Relaxed structures from a DFT study of gaseous Pt(CO)2; name: dicarbonylplatinum

They can include metastable forms and fragments. An ion may have rearranged or come apart. Learned potentials proposed many of the starting structures.

The neutral form of Pt(CO)2 (2 C, 2 O and 1 Pt atoms, singlet), relaxed in ωB97X-D3(BJ):
5
pbc="F F F"
Pt 0.046 0.097 0.036
C -1.595 0.424 0.968
O -2.577 0.586 1.505
C 1.61 -0.394 -0.956
O 2.516 -0.713 -1.552

The cation of Pt(CO)2 (2 C, 2 O and 1 Pt atoms, charge +1, doublet), relaxed in ωB97X-D3(BJ):
5
pbc="F F F"
Pt -0.001 -0.002 -0.001
C -1.65 0.438 1.016
O -2.575 0.686 1.589
C 1.649 -0.439 -1.017
O 2.576 -0.683 -1.588

The anion of Pt(CO)2 (2 C, 2 O and 1 Pt atoms, charge -1, doublet), relaxed in ωB97X-D3(BJ):
5
pbc="F F F"
Pt 0 0 0
C -1.594 0.379 0.932
O -2.579 0.614 1.511
C 1.594 -0.379 -0.932
O 2.58 -0.614 -1.511
